Relaxed structures from a DFT study of an N dangling bond (backed by two Si) near the interface of Si2N2O on Si(001)

They can include metastable forms and reference structures, such as a clean host or a free molecule. Learned potentials proposed many of the starting structures, and made any amorphous part.

A reaction's end (H9N50O25Si161, charge +1), relaxed in r2SCAN:
245
Lattice="11.5491 0 0 0 11.5491 0 -0.0578 0.2343 28.0609" pbc="T T T"
O 7.357 7.504 0.108
N 11.325 0.222 0.17
N 3.499 3.325 0.364
Si 9.484 3.921 0.699
Si 6.537 11.493 0.651
Si 5.885 7.654 0.837
Si 1.382 0.327 0.875
Si 5.094 3.7 0.909
Si 1.349 7.739 0.911
Si 9.7 0.094 0.969
Si 10.464 7.81 1.004
Si 2.072 4.019 1.124
Si 1.896 9.793 2.039
Si 5.816 1.818 2.125
Si 9.614 5.869 2.088
Si 5.956 9.656 2.106
Si 9.528 2.071 2.244
Si 5.585 5.724 2.176
Si 9.758 9.677 2.264
Si 1.682 2.084 2.413
Si 1.914 5.963 2.38
Si 7.636 5.818 3.442
Si 3.895 9.76 3.374
Si 3.811 1.912 3.487
Si 7.633 1.991 3.591
Si 11.464 5.774 3.604
Si 7.781 9.628 3.567
Si 0.098 9.749 3.618
Si 11.364 2.037 3.735
Si 3.83 5.926 3.684
Si 3.834 0.043 4.895
Si 3.833 3.882 4.878
Si 7.669 3.945 4.903
Si 7.684 7.707 4.913
Si 11.534 7.764 4.924
Si 3.865 7.896 4.916
Si 7.701 11.584 4.92
Si 11.519 0.077 5.02
Si 11.477 3.945 5.056
Si 1.932 0.077 6.301
Si 5.761 0.066 6.262
Si 1.93 3.895 6.277
Si 5.746 3.934 6.255
Si 9.541 3.933 6.339
Si 1.926 7.788 6.273
Si 5.771 7.808 6.296
Si 9.603 7.756 6.297
Si 9.583 11.6 6.338
Si 5.763 2.01 7.621
Si 1.94 5.833 7.618
Si 5.74 5.847 7.638
Si 1.926 1.997 7.662
Si 9.584 1.997 7.674
Si 9.591 5.846 7.689
Si 1.905 9.7 7.659
Si 5.768 9.726 7.667
Si 9.582 9.68 7.688
Si -0.016 2.007 9.001
Si 3.853 2.027 9.002
Si 7.661 2.011 9.022
Si 0.011 5.804 8.984
Si 3.829 5.821 9.015
Si 7.654 5.834 9.028
Si -0.015 9.697 9.02
Si 3.836 9.721 9.021
Si 7.664 9.726 9.056
Si 0.009 7.731 10.319
Si 3.833 7.762 10.332
Si -0.011 0.098 10.364
Si 3.842 0.126 10.369
Si 7.667 0.12 10.412
Si -0.002 3.906 10.399
Si 3.822 3.91 10.419
Si 7.666 3.909 10.417
Si 7.655 7.77 10.358
Si 9.622 7.732 11.641
Si 9.623 0.112 11.732
Si 1.919 0.174 11.723
Si 5.731 7.727 11.711
Si 1.922 7.766 11.69
Si 5.735 0.134 11.778
Si 1.898 3.908 11.815
Si 5.739 3.888 11.797
Si 9.62 3.9 11.766
Si 1.912 9.75 12.946
Si 9.633 9.661 12.949
Si 5.705 9.681 12.989
Si 5.757 5.822 13.118
Si 1.929 5.88 13.111
Si 9.581 5.865 13.061
Si 9.662 1.991 13.178
Si 1.896 2.007 13.258
Si 5.725 2.015 13.255
Si 7.681 9.543 14.218
Si 3.774 9.707 14.34
Si 0.015 9.838 14.286
Si 11.504 6.002 14.394
Si 7.74 1.948 14.532
Si 3.855 5.814 14.51
Si 7.687 5.779 14.477
Si 3.792 1.999 14.712
Si -0.023 2.054 14.696
Si 7.657 11.378 15.59
Si 7.599 7.749 15.743
Si 3.782 7.815 15.719
Si -0.02 8.007 15.668
Si 7.827 3.894 15.91
Si 0.008 4.203 15.853
Si 3.806 11.453 15.906
Si 11.446 11.511 15.938
Si 3.813 4.017 16.082
Si 9.563 8.232 16.913
Si 5.849 10.703 16.907
Si 1.861 7.88 17.097
Si 5.649 8.183 17.077
Si 5.897 3.68 17.235
Si 9.37 11.131 17.177
Si 9.745 4.43 17.33
Si 1.809 4.663 17.343
Si 1.833 11.119 17.281
O 9.29 1.022 17.992
N 1.698 6.322 18.03
N 1.909 9.458 17.982
N 9.103 9.6 18.04
N 6.094 2.207 18.252
H 10.106 3.357 18.278
O 5.315 7.271 18.431
O 1.514 3.512 18.483
Si 9.777 6.593 18.477
N 1.945 0.673 18.611
N 6.315 4.711 18.613
Si 6.162 0.511 18.74
N 8.262 7.168 19.08
Si 1.745 2.22 19.434
Si 5.502 5.983 19.437
Si 8.86 1.47 19.488
Si 6.66 3.281 19.498
Si 8.295 8.861 19.487
N 11.029 7.058 19.639
N 4.864 11.213 19.589
Si 3.331 0.351 19.736
Si 1.126 6.573 19.701
Si 1.667 9.466 19.703
N 7.51 0.491 19.868
H 7.9 6.686 19.899
O 6.81 9.398 19.906
N 3.388 2.061 19.974
N 8.261 3.034 19.952
N 4.115 5.139 20.006
O 0.083 9.665 20.016
N 2.114 7.923 20.348
O 10.144 1.177 20.427
N 2.532 10.633 20.616
Si 4.137 3.409 20.701
Si 10.852 8.417 20.722
O 5.737 3.14 20.832
N 1.345 5.321 20.782
O 6.283 6.483 20.829
Si 5.519 10.023 20.77
N 0.815 2.502 20.929
N 9.234 8.803 20.934
Si 3.006 5.483 21.253
N 4.731 8.593 21.441
Si 7.485 0.349 21.596
Si 10.853 2.076 21.585
Si 8.442 3.28 21.68
O 10.055 3.509 21.77
Si 1.345 3.909 21.788
Si 3.081 8.148 21.837
N 3.058 3.892 21.886
N 6.021 11.16 21.976
H 7.706 4.46 22.111
Si 5.918 7.455 22.119
O -0.023 8.193 22.182
Si 2.441 10.796 22.301
N 8.716 10.989 22.329
N 8.05 1.784 22.476
N 3.054 6.593 22.526
Si 8.682 9.306 22.478
O 3.631 0.198 22.707
N 7.172 8.497 22.721
O 1.078 11.464 22.802
N 2.578 9.271 23.016
N 10.753 1.439 23.207
Si 5.152 0.342 23.277
N 5.119 2.103 23.272
Si 9.144 0.725 23.399
H 6.006 2.569 23.428
N 0.8 4.26 23.425
N 5.39 6.369 23.468
H 6.715 8.942 23.525
Si 11.084 8.067 23.742
Si 0.816 1.102 23.878
O 7.941 6.059 23.882
N 10.518 6.489 23.921
N 9.734 9.13 23.906
N 2.193 2.143 23.958
Si 3.776 5.992 24.003
Si 3.876 2.616 24.285
Si 11.306 5.094 24.402
N 3.482 4.34 24.464
Si 6.52 5.925 24.622
H 5.283 8.644 24.589
Si 1.886 3.693 24.674
Si 2.124 9.39 24.667
H 5.335 9.388 24.706
Si 9.208 5.944 24.831
N 5.475 11.358 24.792
N 0.84 8.209 24.859
H 1.633 10.709 24.878
N 8.553 11.573 24.902
N 9.869 4.348 25.016
O 6.543 4.412 25.206
Si 9.203 10.029 25.276
O 0.546 0.746 25.447
N 3.213 6.857 25.396
N 0.689 5.512 25.844
O 6.447 6.997 25.85
Si 1.506 6.98 25.863
O 3.229 9.399 25.896
Si 5.404 0.894 26.015
N 4.14 2.074 25.954
O 8.081 9.173 26.101
N 6.854 1.933 26.187
N 1.632 3.229 26.344
O 8.95 6.695 26.253
O 10.408 10.483 26.297
Si 8.243 0.974 26.353
N 9.78 1.74 26.36
Si 9.752 3.434 26.443
Si 10.964 0.477 26.53
Si 6.863 3.593 26.593
Si 7.702 7.69 26.6
Si 3.505 8 26.666
Si 2.957 2.421 27.117
Si 0.795 4.416 27.241
N 8.361 3.898 27.363
N 1.965 7.597 27.422
O 5.407 11.692 27.499
O 5.786 4.237 27.584
N 10.784 3.996 27.696
O 4.693 8.065 27.734
H 10.007 8.193 27.656
O 2.415 1.015 27.799
N 8.141 0.267 28.014

A reaction's end (H9N50O25Si161, charge +1), relaxed in r2SCAN:
245
Lattice="11.5491 0 0 0 11.5491 0 -0.0578 0.2343 28.0609" pbc="T T T"
O 7.363 7.484 0.121
N 11.324 0.225 0.17
N 3.495 3.33 0.36
Si 9.484 3.917 0.703
Si 6.538 11.476 0.66
Si 1.379 0.327 0.885
Si 5.094 3.699 0.909
Si 5.888 7.639 0.85
Si 1.362 7.752 0.902
Si 9.701 0.094 0.98
Si 10.475 7.808 0.996
Si 2.069 4.023 1.131
Si 1.897 9.797 2.041
Si 5.809 1.808 2.105
Si 9.616 5.87 2.081
Si 5.957 9.644 2.104
Si 9.525 2.068 2.245
Si 5.582 5.714 2.179
Si 9.759 9.672 2.259
Si 1.673 2.086 2.412
Si 1.918 5.973 2.372
Si 7.637 5.813 3.441
Si 3.895 9.757 3.375
Si 3.807 1.911 3.482
Si 7.623 1.986 3.584
Si 11.466 5.774 3.598
Si 7.783 9.62 3.567
Si 0.095 9.746 3.618
Si 11.359 2.038 3.737
Si 3.827 5.923 3.686
Si 3.83 0.042 4.889
Si 3.83 3.878 4.873
Si 7.665 3.937 4.896
Si 7.681 7.702 4.912
Si 11.531 7.762 4.921
Si 3.863 7.893 4.915
Si 7.697 11.58 4.913
Si 11.513 0.075 5.016
Si 11.474 3.946 5.052
Si 1.927 0.072 6.297
Si 5.757 0.062 6.258
Si 1.926 3.891 6.273
Si 5.742 3.932 6.251
Si 9.536 3.931 6.334
Si 1.923 7.783 6.271
Si 5.768 7.802 6.295
Si 9.6 7.75 6.296
Si 9.577 11.596 6.334
Si 5.758 2.006 7.615
Si 1.936 5.828 7.615
Si 5.734 5.842 7.636
Si 1.921 1.994 7.657
Si 9.579 1.994 7.669
Si 9.586 5.84 7.687
Si 1.899 9.697 7.656
Si 5.762 9.722 7.663
Si 9.576 9.676 7.684
Si 3.847 2.022 8.998
Si 7.655 2.006 9.017
Si 11.528 2.001 8.996
Si 0.007 5.798 8.98
Si 3.823 5.816 9.013
Si 7.648 5.83 9.025
Si 3.83 9.715 9.018
Si 11.528 9.691 9.017
Si 7.658 9.721 9.053
Si 0.003 7.723 10.317
Si 3.826 7.756 10.329
Si -0.019 0.092 10.361
Si 3.836 0.122 10.366
Si 7.66 0.115 10.408
Si -0.007 3.899 10.395
Si 3.816 3.904 10.416
Si 7.66 3.903 10.413
Si 7.646 7.764 10.355
Si 9.614 7.725 11.636
Si 9.615 0.106 11.727
Si 1.912 0.166 11.72
Si 5.723 7.722 11.708
Si 1.915 7.758 11.688
Si 5.728 0.128 11.774
Si 1.892 3.9 11.812
Si 5.732 3.881 11.793
Si 9.613 3.893 11.761
Si 1.904 9.742 12.944
Si 9.624 9.654 12.944
Si 5.698 9.675 12.986
Si 5.748 5.815 13.115
Si 1.921 5.872 13.108
Si 9.573 5.858 13.056
Si 9.654 1.983 13.175
Si 1.888 1.999 13.256
Si 5.718 2.008 13.253
Si 7.673 9.538 14.213
Si 3.767 9.698 14.336
Si 0.003 9.828 14.28
Si 11.494 5.992 14.389
Si 7.733 1.94 14.529
Si 3.847 5.803 14.509
Si 7.678 5.772 14.472
Si 3.784 1.99 14.708
Si 11.517 2.045 14.691
Si 7.652 11.37 15.591
Si 7.595 7.743 15.738
Si 3.773 7.805 15.715
Si -0.029 7.998 15.662
Si -0.005 4.193 15.848
Si 7.818 3.887 15.906
Si 3.796 11.444 15.903
Si 11.434 11.501 15.933
Si 3.803 4.005 16.083
Si 9.556 8.221 16.913
Si 5.841 10.692 16.899
Si 1.85 7.869 17.087
Si 5.643 8.174 17.067
Si 5.89 3.668 17.231
Si 9.363 11.122 17.174
Si 9.735 4.422 17.329
Si 1.794 4.652 17.336
Si 1.82 11.109 17.264
O 9.286 1.012 17.997
N 1.683 6.311 18.028
N 1.899 9.448 17.973
N 9.099 9.591 18.044
N 6.087 2.194 18.255
H 10.087 3.349 18.28
O 5.309 7.262 18.425
O 1.488 3.508 18.485
Si 9.768 6.584 18.477
N 1.927 0.665 18.598
N 6.303 4.696 18.616
Si 6.155 0.498 18.732
N 8.254 7.16 19.087
Si 1.723 2.209 19.423
Si 5.492 5.974 19.427
Si 8.851 1.462 19.488
Si 6.644 3.267 19.503
Si 8.294 8.853 19.485
N 11.018 7.049 19.646
N 4.854 11.21 19.594
Si 3.315 0.346 19.713
Si 1.114 6.562 19.695
Si 1.653 9.456 19.688
N 7.502 0.479 19.869
H 7.894 6.679 19.908
O 6.807 9.393 19.906
N 3.37 2.056 19.957
N 8.244 3.022 19.963
N 4.097 5.133 19.992
O 0.071 9.658 20.012
N 2.104 7.915 20.341
O 10.127 1.167 20.44
N 2.515 10.631 20.599
Si 4.116 3.411 20.669
Si 10.842 8.412 20.724
O 5.71 3.122 20.835
N 1.337 5.314 20.783
O 6.264 6.464 20.825
Si 5.509 10.006 20.751
N 0.803 2.49 20.933
N 9.226 8.803 20.94
Si 2.998 5.475 21.25
N 4.726 8.582 21.424
Si 7.489 0.335 21.592
Si 10.841 2.066 21.593
Si 8.428 3.268 21.686
O 10.041 3.496 21.783
Si 1.338 3.9 21.785
Si 3.079 8.139 21.818
N 3.054 3.879 21.88
N 6.016 11.145 21.975
H 7.688 4.443 22.124
Si 5.915 7.445 22.112
O -0.026 8.204 22.186
Si 2.417 10.79 22.276
N 8.704 10.975 22.342
N 8.033 1.77 22.486
N 3.053 6.587 22.52
Si 8.663 9.287 22.489
O 3.602 0.218 22.675
N 7.165 8.468 22.721
O 1.066 11.448 22.817
N 2.589 9.274 22.993
Si 5.12 0.362 23.193
N 10.741 1.425 23.218
N 5.14 2.081 23.342
Si 9.128 0.712 23.41
N 0.796 4.256 23.425
H 6.027 2.556 23.45
N 5.388 6.364 23.467
H 6.664 8.831 23.604
Si 11.089 8.078 23.747
Si 0.806 1.092 23.886
O 7.943 6.059 23.885
N 10.526 6.499 23.929
N 9.724 9.124 23.918
N 2.188 2.136 23.965
Si 3.778 5.989 23.996
Si 3.86 2.623 24.295
Si 11.309 5.1 24.405
N 3.477 4.333 24.458
Si 6.52 5.929 24.62
H 5.744 9.035 24.616
Si 2.166 9.384 24.649
Si 1.875 3.693 24.678
Si 9.212 5.95 24.833
N 0.863 8.222 24.85
N 5.404 11.397 24.776
H 5.552 10.364 24.92
H 1.718 10.716 24.898
N 8.514 11.559 24.913
N 9.872 4.353 25.014
O 6.541 4.407 25.193
Si 9.193 10.021 25.288
N 3.215 6.832 25.397
O 0.554 0.729 25.453
N 0.693 5.52 25.847
O 3.344 9.366 25.817
Si 1.515 6.988 25.864
O 6.444 6.98 25.864
N 4.125 2.073 25.964
Si 5.404 0.951 26.06
O 8.085 9.169 26.133
N 6.852 1.937 26.172
N 9.782 1.738 26.339
N 1.622 3.229 26.345
O 8.949 6.692 26.257
O 10.404 10.489 26.29
Si 8.249 0.972 26.367
Si 9.755 3.435 26.439
Si 10.967 0.475 26.537
Si 6.865 3.607 26.589
Si 7.699 7.68 26.614
Si 3.541 7.984 26.647
Si 2.938 2.426 27.135
Si 0.791 4.423 27.247
N 8.36 3.889 27.358
N 1.985 7.639 27.403
O 5.443 11.636 27.456
O 5.777 4.232 27.572
H 10.016 8.195 27.648
N 10.781 3.994 27.692
O 4.708 8.052 27.734
O 2.413 1.01 27.799
N 8.141 0.275 28.015

A reaction's end (H9N50O25Si161, charge +1), relaxed in r2SCAN:
245
Lattice="11.5491 0 0 0 11.5491 0 -0.0578 0.2343 28.0609" pbc="T T T"
O 7.351 7.486 0.102
N 11.355 0.232 0.162
N 3.503 3.333 0.362
Si 9.494 3.928 0.726
Si 6.583 11.523 0.764
Si 1.409 0.313 0.899
Si 5.098 3.722 0.921
Si 5.889 7.636 0.862
Si 1.358 7.749 0.904
Si 9.722 0.099 0.986
Si 10.474 7.804 0.984
Si 2.075 4.025 1.146
Si 1.899 9.788 2.041
Si 5.819 1.849 2.128
Si 9.618 5.878 2.086
Si 5.952 9.642 2.111
Si 9.536 2.068 2.24
Si 5.579 5.724 2.192
Si 9.763 9.672 2.243
Si 1.674 2.081 2.404
Si 1.917 5.978 2.374
Si 7.642 5.821 3.447
Si 3.888 9.758 3.392
Si 3.8 1.919 3.494
Si 7.645 1.992 3.597
Si 11.468 5.774 3.603
Si 7.795 9.631 3.568
Si 0.091 9.745 3.618
Si 11.365 2.036 3.738
Si 3.821 5.931 3.696
Si 3.828 0.048 4.893
Si 3.835 3.885 4.874
Si 7.673 3.945 4.898
Si 7.679 7.71 4.911
Si 11.533 7.764 4.919
Si 3.867 7.895 4.924
Si 7.701 11.585 4.917
Si 11.514 0.073 5.012
Si 11.476 3.942 5.047
Si 1.924 0.072 6.3
Si 5.759 0.062 6.26
Si 1.927 3.893 6.272
Si 5.745 3.936 6.251
Si 9.544 3.934 6.337
Si 1.922 7.787 6.276
Si 5.77 7.805 6.304
Si 9.602 7.753 6.296
Si 9.582 11.595 6.338
Si 5.763 2.01 7.612
Si 1.94 5.827 7.612
Si 5.738 5.842 7.638
Si 1.923 1.998 7.654
Si 9.581 1.996 7.668
Si 9.586 5.841 7.687
Si 1.899 9.699 7.66
Si 5.763 9.725 7.668
Si 9.577 9.676 7.687
Si -0.019 2.001 8.997
Si 3.848 2.022 8.995
Si 7.658 2.005 9.016
Si 0.011 5.801 8.98
Si 3.824 5.817 9.013
Si 7.652 5.833 9.028
Si -0.019 9.691 9.022
Si 3.83 9.715 9.023
Si 7.659 9.721 9.057
Si 0.006 7.721 10.321
Si 3.827 7.753 10.332
Si -0.017 0.094 10.364
Si 3.839 0.126 10.368
Si 7.661 0.118 10.41
Si -0.004 3.9 10.397
Si 3.82 3.904 10.417
Si 7.663 3.901 10.414
Si 7.645 7.763 10.359
Si 9.615 7.726 11.635
Si 9.616 0.105 11.728
Si 1.914 0.164 11.723
Si 5.722 7.722 11.71
Si 1.919 7.757 11.693
Si 5.729 0.127 11.775
Si 1.895 3.898 11.814
Si 5.736 3.88 11.793
Si 9.614 3.892 11.763
Si 9.627 9.653 12.945
Si 1.907 9.741 12.951
Si 5.698 9.674 12.987
Si 5.75 5.813 13.117
Si 1.924 5.87 13.114
Si 9.576 5.858 13.058
Si 9.659 1.981 13.178
Si 1.891 1.996 13.26
Si 5.723 2.01 13.256
Si 7.671 9.538 14.203
Si 3.774 9.696 14.337
Si 0.002 9.822 14.277
Si 11.494 5.99 14.388
Si 7.737 1.938 14.528
Si 3.853 5.799 14.509
Si 7.681 5.773 14.471
Si -0.03 2.038 14.69
Si 3.79 1.986 14.707
Si 7.664 11.365 15.59
Si 7.604 7.746 15.733
Si 3.779 7.802 15.718
Si -0.017 7.995 15.665
Si 0.001 4.188 15.847
Si 7.825 3.886 15.907
Si 3.798 11.442 15.906
Si 11.439 11.491 15.936
Si 3.807 4.002 16.086
Si 9.562 8.217 16.908
Si 5.849 10.689 16.886
Si 1.858 7.864 17.08
Si 5.653 8.175 17.057
Si 5.897 3.67 17.224
Si 1.826 11.101 17.25
Si 9.369 11.117 17.163
Si 9.742 4.414 17.325
Si 1.798 4.643 17.322
O 9.292 1.008 17.997
N 1.691 6.302 18.03
N 1.908 9.444 17.981
N 9.106 9.588 18.053
N 6.081 2.193 18.263
H 10.085 3.346 18.288
O 5.321 7.27 18.432
O 1.487 3.505 18.488
Si 9.773 6.577 18.465
N 1.927 0.654 18.601
N 6.305 4.69 18.629
Si 6.157 0.493 18.712
N 8.264 7.15 19.096
Si 1.722 2.201 19.408
Si 5.505 5.98 19.419
Si 8.851 1.46 19.477
Si 6.637 3.259 19.507
Si 8.303 8.847 19.474
N 4.856 11.212 19.595
Si 3.315 0.343 19.699
Si 1.119 6.552 19.681
N 11.024 7.042 19.651
Si 1.657 9.456 19.682
N 7.5 0.477 19.867
H 7.923 6.671 19.924
O 6.818 9.383 19.932
N 3.369 2.052 19.954
N 8.239 3.017 19.965
N 4.109 5.138 19.998
O 0.081 9.659 20.034
N 2.106 7.912 20.343
O 10.118 1.169 20.447
Si 4.114 3.416 20.641
N 2.525 10.63 20.609
Si 10.849 8.402 20.72
Si 5.508 10.008 20.731
N 1.349 5.304 20.782
O 6.269 6.474 20.831
N 0.81 2.48 20.934
O 5.702 3.107 20.853
N 9.23 8.791 20.945
Si 3.003 5.47 21.247
N 4.726 8.594 21.435
Si 7.492 0.34 21.579
Si 10.844 2.072 21.585
Si 8.432 3.271 21.676
O 10.043 3.5 21.785
Si 1.348 3.89 21.778
Si 3.073 8.134 21.806
N 3.072 3.869 21.883
N 6.02 11.141 21.975
H 7.689 4.442 22.123
Si 5.91 7.455 22.101
O -0.023 8.196 22.191
Si 2.413 10.781 22.28
N 8.703 10.981 22.343
N 8.026 1.777 22.485
N 3.05 6.585 22.518
Si 8.682 9.296 22.479
N 7.166 8.481 22.748
O 3.599 11.738 22.744
O 1.069 11.434 22.842
N 2.592 9.263 22.997
Si 5.127 0.302 23.206
N 10.74 1.43 23.214
H 6.005 2.568 23.276
Si 9.127 0.725 23.401
N 0.793 4.25 23.416
N 5.197 2.004 23.498
N 5.382 6.385 23.462
H 6.779 8.823 23.629
Si 11.094 8.079 23.747
Si 0.798 1.098 23.884
O 7.945 6.069 23.869
N 10.527 6.503 23.946
N 9.732 9.133 23.919
N 2.172 2.15 23.968
Si 3.775 5.988 23.984
Si 3.828 2.636 24.272
Si 11.301 5.09 24.388
N 3.472 4.337 24.457
Si 6.523 5.968 24.61
Si 2.179 9.362 24.649
Si 1.855 3.716 24.706
Si 9.205 5.949 24.829
N 5.409 11.325 24.812
N 0.872 8.209 24.854
H 1.749 10.694 24.944
N 8.513 11.578 24.908
N 9.864 4.354 25.015
O 6.552 4.463 25.221
H 5.184 10.4 25.153
Si 9.197 10.04 25.28
O 0.56 0.714 25.448
N 3.221 6.816 25.395
N 0.736 5.471 25.815
O 6.427 7.103 25.785
O 3.424 9.331 25.78
Si 5.425 1.073 25.905
Si 1.522 6.966 25.857
N 4.099 2.095 25.953
O 8.061 9.197 26.104
N 6.862 1.958 26.171
O 8.914 6.69 26.248
N 9.791 1.746 26.349
O 10.393 10.5 26.296
Si 8.263 0.981 26.369
N 1.612 3.196 26.368
Si 9.757 3.445 26.45
Si 10.98 0.48 26.543
Si 6.876 3.646 26.605
Si 7.694 7.708 26.603
Si 3.54 7.951 26.656
Si 2.94 2.433 27.158
Si 0.799 4.411 27.264
N 8.364 3.89 27.371
N 1.984 7.635 27.391
O 5.361 11.713 27.448
O 5.77 4.25 27.572
H 10.016 8.186 27.633
N 10.779 4.019 27.691
O 4.71 8.069 27.733
H 4.441 11.499 27.705
O 2.513 0.956 27.816
N 8.112 0.286 28.003

A reaction's end (H9N50O25Si161, charge +1), relaxed in r2SCAN:
245
Lattice="11.5491 0 0 0 11.5491 0 -0.0578 0.2343 28.0609" pbc="T T T"
O 7.355 7.482 0.131
N 11.337 0.22 0.173
N 3.499 3.324 0.364
Si 9.499 3.909 0.735
Si 6.499 11.45 0.674
Si 1.399 0.325 0.899
Si 5.095 3.688 0.929
Si 5.86 7.61 0.891
Si 1.376 7.76 0.922
Si 9.709 0.041 0.97
Si 10.495 7.784 1.019
Si 2.074 4.016 1.147
Si 1.899 9.801 2.047
Si 5.826 1.799 2.102
Si 9.626 5.854 2.103
Si 5.941 9.625 2.114
Si 9.501 2.027 2.218
Si 5.581 5.687 2.204
Si 9.759 9.647 2.271
Si 1.672 2.077 2.413
Si 1.925 5.969 2.374
Si 3.885 9.746 3.397
Si 3.807 1.902 3.483
Si 7.643 5.805 3.457
Si 7.626 1.974 3.594
Si 11.479 5.762 3.611
Si 7.778 9.609 3.575
Si 0.098 9.737 3.628
Si 11.344 2.014 3.72
Si 3.822 5.917 3.705
Si 3.834 3.865 4.872
Si 7.669 3.925 4.899
Si 7.678 7.695 4.92
Si 11.533 7.753 4.927
Si 3.864 7.884 4.928
Si 3.827 11.588 4.893
Si 7.695 11.571 4.916
Si 11.507 0.066 5.016
Si 11.466 3.919 5.039
Si 1.922 0.065 6.299
Si 5.755 0.053 6.262
Si 1.92 3.875 6.264
Si 5.742 3.926 6.253
Si 9.539 3.924 6.338
Si 9.601 7.742 6.302
Si 1.921 7.776 6.281
Si 5.766 7.795 6.309
Si 9.575 11.586 6.339
Si 5.76 2.002 7.615
Si 1.934 5.811 7.608
Si 5.734 5.832 7.64
Si 1.919 1.988 7.656
Si 9.577 1.987 7.67
Si 9.584 5.83 7.69
Si 1.896 9.692 7.66
Si 5.76 9.718 7.67
Si 9.573 9.668 7.69
Si 3.845 2.017 8.997
Si 7.655 2.001 9.019
Si 11.526 1.995 8.998
Si 0.008 5.793 8.981
Si 3.819 5.808 9.012
Si 7.648 5.827 9.029
Si 3.827 9.71 9.024
Si 11.527 9.686 9.023
Si 7.656 9.716 9.059
Si 0.004 7.715 10.321
Si 3.822 7.747 10.33
Si -0.02 0.089 10.366
Si 3.835 0.122 10.369
Si 7.658 0.114 10.412
Si -0.007 3.894 10.399
Si 3.816 3.899 10.419
Si 7.66 3.897 10.416
Si 7.642 7.758 10.36
Si 9.613 7.724 11.635
Si 9.613 0.104 11.73
Si 1.911 0.162 11.724
Si 5.718 7.72 11.708
Si 1.915 7.755 11.693
Si 5.726 0.125 11.776
Si 1.892 3.896 11.815
Si 5.733 3.879 11.794
Si 9.611 3.891 11.765
Si 9.624 9.652 12.946
Si 1.904 9.74 12.951
Si 5.694 9.672 12.986
Si 5.747 5.813 13.117
Si 1.92 5.87 13.114
Si 9.574 5.858 13.059
Si 9.656 1.98 13.18
Si 1.888 1.996 13.262
Si 5.72 2.01 13.257
Si 7.667 9.539 14.203
Si 3.77 9.699 14.337
Si -0.001 9.825 14.277
Si 11.492 5.993 14.389
Si 7.734 1.939 14.529
Si 3.849 5.804 14.509
Si 7.678 5.776 14.47
Si 3.787 1.99 14.707
Si 11.516 2.042 14.692
Si 7.66 11.366 15.589
Si 7.599 7.748 15.733
Si 3.775 7.807 15.719
Si -0.02 7.999 15.666
Si 0.001 4.193 15.849
Si 7.823 3.889 15.905
Si 3.796 11.447 15.905
Si 11.438 11.494 15.937
Si 3.804 4.008 16.085
Si 9.558 8.22 16.907
Si 5.845 10.695 16.887
Si 1.855 7.875 17.081
Si 5.649 8.182 17.058
Si 5.894 3.68 17.219
Si 9.367 11.118 17.162
Si 9.74 4.418 17.325
Si 1.797 4.655 17.324
Si 1.826 11.113 17.251
O 9.292 1.013 17.992
N 1.686 6.314 18.033
N 1.906 9.456 17.982
N 9.101 9.59 18.055
N 6.083 2.203 18.26
H 10.086 3.35 18.288
O 5.317 7.283 18.437
O 1.49 3.522 18.495
Si 9.766 6.582 18.464
N 1.931 0.67 18.6
N 6.304 4.704 18.622
Si 6.155 0.504 18.712
N 8.255 7.151 19.096
Si 1.729 2.217 19.41
Si 5.5 5.989 19.418
Si 8.852 1.471 19.47
Si 6.638 3.274 19.499
Si 8.291 8.848 19.469
N 4.857 11.226 19.602
Si 3.315 0.356 19.704
Si 1.11 6.566 19.682
N 11.015 7.056 19.652
Si 1.65 9.471 19.682
N 7.504 0.485 19.864
H 7.92 6.673 19.927
O 6.81 9.394 19.924
N 3.372 2.063 19.962
N 8.241 3.028 19.959
N 4.105 5.149 19.995
O 0.07 9.676 20.024
N 2.093 7.926 20.347
O 10.122 1.183 20.44
N 2.518 10.644 20.609
Si 4.117 3.426 20.655
Si 10.841 8.42 20.713
Si 5.506 10.023 20.735
O 5.71 3.131 20.845
N 1.336 5.327 20.79
O 6.26 6.484 20.838
N 0.814 2.499 20.936
N 9.216 8.785 20.946
Si 2.998 5.484 21.241
N 4.715 8.61 21.434
Si 7.497 0.343 21.574
Si 10.849 2.088 21.574
Si 8.434 3.283 21.666
O 10.045 3.513 21.781
Si 1.345 3.912 21.781
Si 3.064 8.143 21.808
N 3.061 3.889 21.877
N 6.032 11.144 21.983
H 7.689 4.448 22.123
Si 5.89 7.471 22.099
O -0.034 8.251 22.192
Si 2.42 10.788 22.281
N 8.718 10.983 22.339
N 8.039 1.782 22.474
N 3.053 6.593 22.519
Si 8.66 9.299 22.469
N 7.136 8.517 22.741
O 3.615 11.725 22.747
O 1.073 11.434 22.851
N 2.58 9.269 22.996
Si 5.141 0.332 23.215
N 10.755 1.443 23.204
H 6.048 2.563 23.336
Si 9.147 0.745 23.374
N 5.185 2.042 23.391
N 0.809 4.26 23.442
N 5.375 6.42 23.476
H 6.669 8.999 23.511
Si 11.108 8.07 23.742
O 7.951 6.096 23.844
Si 0.822 1.113 23.877
N 10.545 6.495 23.907
N 9.692 9.088 23.941
N 2.216 2.136 23.953
Si 3.77 5.988 23.992
Si 3.886 2.623 24.293
N 3.505 4.328 24.444
Si 11.324 5.104 24.426
Si 6.536 6.025 24.602
Si 2.184 9.375 24.649
Si 1.9 3.683 24.667
Si 9.218 5.963 24.789
N 5.426 11.356 24.817
N 0.867 8.229 24.856
N 8.539 11.584 24.889
N 9.861 4.374 25.018
H 1.755 10.706 24.969
H 5.114 10.441 25.128
Si 9.309 10.107 25.227
O 6.565 4.544 25.261
O 0.569 0.781 25.449
N 3.201 6.8 25.41
O 6.494 7.232 25.733
O 3.45 9.315 25.744
N 0.655 5.549 25.883
Si 1.505 6.994 25.884
N 4.127 2.085 25.966
Si 5.41 0.983 26.066
N 6.863 1.971 26.166
O 8.963 6.781 26.193
Si 8.255 0.995 26.346
N 1.635 3.256 26.335
O 8.168 9.327 26.343
O 10.481 10.524 26.252
N 9.778 1.759 26.357
Si 9.751 3.465 26.453
Si 11.006 0.532 26.555
Si 6.872 3.653 26.61
Si 7.723 7.692 26.659
Si 3.544 7.957 26.652
Si 2.938 2.437 27.143
H 8.059 10.027 27.11
Si 0.798 4.43 27.263
N 8.364 3.924 27.371
N 1.989 7.682 27.398
O 5.426 11.644 27.445
O 5.767 4.247 27.585
N 10.786 3.993 27.699
O 4.734 8.011 27.713
H 10.037 8.175 27.667
O 2.402 1.011 27.775
N 8.133 11.629 27.906
